Relaxed structures: Cu3AsS4

In Cu3AsS4, one Cu atom in 15 (site 1 of 2) was replaced by Ni, Pd or Hg. All runs used one cell of 40 atoms, in which the atoms and the lattice relaxed.

Ni substituting for Cu (site 1 of 2) in Cu3AsS4 (I-42m), 1 in 15, relaxed in r2SCAN:
{"group": "I-4", "cell": {"a": 11.759, "c": 10.451}, "sites": [["As", "2b", 0, 0, 0.5], ["As", "8g", 0.1005, 0.3004, 0.0008], ["Cu", "2c", 0, 0.5, 0.25], ["Cu", "2d", 0, 0.5, 0.75], ["Cu", "8g", 0.0975, 0.801, 0.2477], ["Cu", "8g", 0.1, 0.8025, 0.752], ["Cu", "8g", 0.1014, 0.2999, 0.4999], ["Ni", "2a", 0, 0, 0], ["S", "8g", 0.0484, 0.1443, 0.1212], ["S", "8g", 0.0484, 0.6506, 0.8739], ["S", "8g", 0.0495, 0.651, 0.3728], ["S", "8g", 0.0497, 0.1483, 0.6259], ["S", "8g", 0.2486, 0.2512, 0.8723]]}

Ni substituting for Cu (site 1 of 2) in Cu3AsS4 (I-42m), 1 in 15, relaxed in PBEsol:
{"group": "I-4", "cell": {"a": 11.681, "c": 10.387}, "sites": [["As", "2b", 0, 0, 0.5], ["As", "8g", 0.1004, 0.3003, 0.0013], ["Cu", "2c", 0, 0.5, 0.25], ["Cu", "2d", 0, 0.5, 0.75], ["Cu", "8g", 0.0979, 0.8012, 0.2479], ["Cu", "8g", 0.0997, 0.8022, 0.7513], ["Cu", "8g", 0.1015, 0.3001, 0.5001], ["Ni", "2a", 0, 0, 0], ["S", "8g", 0.0468, 0.652, 0.3711], ["S", "8g", 0.0476, 0.1417, 0.1235], ["S", "8g", 0.0506, 0.151, 0.6275], ["S", "8g", 0.0509, 0.6498, 0.8723], ["S", "8g", 0.2491, 0.2496, 0.371]]}

Ni substituting for Cu (site 1 of 2) in Cu3AsS4 (I-42m), 1 in 15, relaxed in r2SCAN+rVV10:
{"group": "I-4", "cell": {"a": 11.709, "c": 10.404}, "sites": [["As", "2b", 0, 0, 0.5], ["As", "8g", 0.1005, 0.3004, 0.001], ["Cu", "2c", 0, 0.5, 0.25], ["Cu", "2d", 0, 0.5, 0.75], ["Cu", "8g", 0.0975, 0.801, 0.2476], ["Cu", "8g", 0.1001, 0.8025, 0.752], ["Cu", "8g", 0.1015, 0.2999, 0.5001], ["Ni", "2a", 0, 0, 0], ["S", "8g", 0.0484, 0.1443, 0.1213], ["S", "8g", 0.0486, 0.6505, 0.8738], ["S", "8g", 0.0492, 0.6511, 0.3727], ["S", "8g", 0.0498, 0.1486, 0.6262], ["S", "8g", 0.2488, 0.2512, 0.8721]]}

Ni substituting for Cu (site 1 of 2) in Cu3AsS4 (I-42m), 1 in 15, relaxed in HSE06:
{"group": "I-4", "cell": {"a": 11.853, "c": 10.441}, "sites": [["As", "2b", 0, 0, 0.5], ["As", "8g", 0.1013, 0.301, 0.9984], ["Cu", "2c", 0, 0.5, 0.25], ["Cu", "2d", 0, 0.5, 0.75], ["Cu", "8g", 0.0971, 0.8013, 0.2465], ["Cu", "8g", 0.1, 0.8031, 0.7539], ["Cu", "8g", 0.1002, 0.2994, 0.4997], ["Ni", "2a", 0, 0, 0], ["S", "8g", 0.0439, 0.6516, 0.8765], ["S", "8g", 0.048, 0.1434, 0.6241], ["S", "8g", 0.0508, 0.1517, 0.1146], ["S", "8g", 0.056, 0.6489, 0.3755], ["S", "8g", 0.2452, 0.253, 0.8741]]}

Pd substituting for Cu (site 1 of 2) in Cu3AsS4 (I-42m), 1 in 15, relaxed in r2SCAN:
{"group": "I-4", "cell": {"a": 11.85, "c": 10.394}, "sites": [["As", "2b", 0, 0, 0.5], ["As", "8g", 0.1002, 0.3055, 0.0013], ["Cu", "2c", 0, 0.5, 0.25], ["Cu", "2d", 0, 0.5, 0.75], ["Cu", "8g", 0.099, 0.7993, 0.2474], ["Cu", "8g", 0.1012, 0.8004, 0.7508], ["Cu", "8g", 0.1023, 0.2979, 0.5019], ["Pd", "2a", 0, 0, 0], ["S", "8g", 0.0463, 0.6517, 0.3731], ["S", "8g", 0.0492, 0.6504, 0.8736], ["S", "8g", 0.0494, 0.147, 0.6282], ["S", "8g", 0.053, 0.1581, 0.1256], ["S", "8g", 0.2469, 0.2516, 0.8747]]}

Pd substituting for Cu (site 1 of 2) in Cu3AsS4 (I-42m), 1 in 15, relaxed in PBEsol:
{"group": "I-4", "cell": {"a": 11.759, "c": 10.351}, "sites": [["As", "2b", 0, 0, 0.5], ["As", "8g", 0.0998, 0.3051, 0.0017], ["Cu", "2c", 0, 0.5, 0.25], ["Cu", "2d", 0, 0.5, 0.75], ["Cu", "8g", 0.0993, 0.7997, 0.2477], ["Cu", "8g", 0.1011, 0.8001, 0.7496], ["Cu", "8g", 0.1021, 0.2983, 0.5018], ["Pd", "2a", 0, 0, 0], ["S", "8g", 0.0441, 0.6526, 0.3713], ["S", "8g", 0.0504, 0.1499, 0.6294], ["S", "8g", 0.0519, 0.6497, 0.8718], ["S", "8g", 0.0521, 0.1546, 0.1282], ["S", "8g", 0.2492, 0.2505, 0.8737]]}

Pd substituting for Cu (site 1 of 2) in Cu3AsS4 (I-42m), 1 in 15, relaxed in r2SCAN+rVV10:
{"group": "I-4", "cell": {"a": 11.801, "c": 10.347}, "sites": [["As", "2b", 0, 0, 0.5], ["As", "8g", 0.1001, 0.3057, 0.0014], ["Cu", "2c", 0, 0.5, 0.25], ["Cu", "2d", 0, 0.5, 0.75], ["Cu", "8g", 0.0992, 0.7993, 0.2473], ["Cu", "8g", 0.1011, 0.8005, 0.7508], ["Cu", "8g", 0.1025, 0.2977, 0.5021], ["Pd", "2a", 0, 0, 0], ["S", "8g", 0.0459, 0.6519, 0.373], ["S", "8g", 0.0495, 0.6503, 0.8734], ["S", "8g", 0.0496, 0.1471, 0.6284], ["S", "8g", 0.0529, 0.158, 0.1259], ["S", "8g", 0.247, 0.2517, 0.8746]]}

Pd substituting for Cu (site 1 of 2) in Cu3AsS4 (I-42m), 1 in 15, relaxed in HSE06:
{"group": "I-4", "cell": {"a": 11.956, "c": 10.378}, "sites": [["As", "2b", 0, 0, 0.5], ["As", "8g", 0.1011, 0.3055, 0.9993], ["Cu", "2c", 0, 0.5, 0.25], ["Cu", "2d", 0, 0.5, 0.75], ["Cu", "8g", 0.0985, 0.7994, 0.247], ["Cu", "8g", 0.1003, 0.8017, 0.753], ["Cu", "8g", 0.1024, 0.2976, 0.5012], ["Pd", "2a", 0, 0, 0], ["S", "8g", 0.044, 0.6514, 0.8762], ["S", "8g", 0.048, 0.1423, 0.6255], ["S", "8g", 0.0516, 0.6498, 0.3761], ["S", "8g", 0.0538, 0.1617, 0.12], ["S", "8g", 0.2435, 0.2539, 0.8752]]}

Hg substituting for Cu (site 1 of 2) in Cu3AsS4 (I-42m), 1 in 15, relaxed in r2SCAN:
{"group": "I-4", "cell": {"a": 11.909, "c": 10.506}, "sites": [["As", "2b", 0, 0, 0.5], ["As", "8g", 0.0998, 0.3055, 0.9978], ["Cu", "2c", 0, 0.5, 0.25], ["Cu", "2d", 0, 0.5, 0.75], ["Cu", "8g", 0.0997, 0.7954, 0.7456], ["Cu", "8g", 0.1006, 0.2987, 0.5014], ["Cu", "8g", 0.1042, 0.7976, 0.2542], ["Hg", "2a", 0, 0, 0], ["S", "8g", 0.0483, 0.6491, 0.3753], ["S", "8g", 0.0499, 0.1497, 0.6271], ["S", "8g", 0.0515, 0.6493, 0.8724], ["S", "8g", 0.0549, 0.1657, 0.1404], ["S", "8g", 0.2488, 0.2493, 0.8758]]}

Hg substituting for Cu (site 1 of 2) in Cu3AsS4 (I-42m), 1 in 15, relaxed in PBEsol:
{"group": "I-4", "cell": {"a": 11.824, "c": 10.432}, "sites": [["As", "2b", 0, 0, 0.5], ["As", "8g", 0.0996, 0.3052, 0.9975], ["Cu", "2c", 0, 0.5, 0.25], ["Cu", "2d", 0, 0.5, 0.75], ["Cu", "8g", 0.0997, 0.7954, 0.7455], ["Cu", "8g", 0.1003, 0.299, 0.501], ["Cu", "8g", 0.1042, 0.7976, 0.2543], ["Hg", "2a", 0, 0, 0], ["S", "8g", 0.0466, 0.6496, 0.3738], ["S", "8g", 0.0506, 0.1518, 0.6282], ["S", "8g", 0.0539, 0.6485, 0.8708], ["S", "8g", 0.0543, 0.164, 0.1423], ["S", "8g", 0.2484, 0.7489, 0.1256]]}

Hg substituting for Cu (site 1 of 2) in Cu3AsS4 (I-42m), 1 in 15, relaxed in r2SCAN+rVV10:
{"group": "I-4", "cell": {"a": 11.86, "c": 10.456}, "sites": [["As", "2b", 0, 0, 0.5], ["As", "8g", 0.0997, 0.3055, 0.9977], ["Cu", "2c", 0, 0.5, 0.25], ["Cu", "2d", 0, 0.5, 0.75], ["Cu", "8g", 0.0997, 0.7955, 0.7457], ["Cu", "8g", 0.1005, 0.2986, 0.5013], ["Cu", "8g", 0.1043, 0.7976, 0.2542], ["Hg", "2a", 0, 0, 0], ["S", "8g", 0.048, 0.6492, 0.3751], ["S", "8g", 0.0499, 0.1499, 0.6273], ["S", "8g", 0.0519, 0.6492, 0.8723], ["S", "8g", 0.0548, 0.1656, 0.1406], ["S", "8g", 0.2491, 0.2492, 0.8758]]}

Hg substituting for Cu (site 1 of 2) in Cu3AsS4 (I-42m), 1 in 15, relaxed in HSE06:
{"group": "I-4", "cell": {"a": 11.997, "c": 10.511}, "sites": [["As", "2b", 0, 0, 0.5], ["As", "8g", 0.1, 0.3057, 0.9979], ["Cu", "2c", 0, 0.5, 0.25], ["Cu", "2d", 0, 0.5, 0.75], ["Cu", "8g", 0.0993, 0.7963, 0.7461], ["Cu", "8g", 0.1014, 0.2986, 0.501], ["Cu", "8g", 0.1041, 0.7981, 0.2543], ["Hg", "2a", 0, 0, 0], ["S", "8g", 0.0466, 0.6511, 0.8754], ["S", "8g", 0.0482, 0.1447, 0.6237], ["S", "8g", 0.0516, 0.6483, 0.3776], ["S", "8g", 0.0551, 0.1673, 0.1353], ["S", "8g", 0.2442, 0.2513, 0.8775]]}
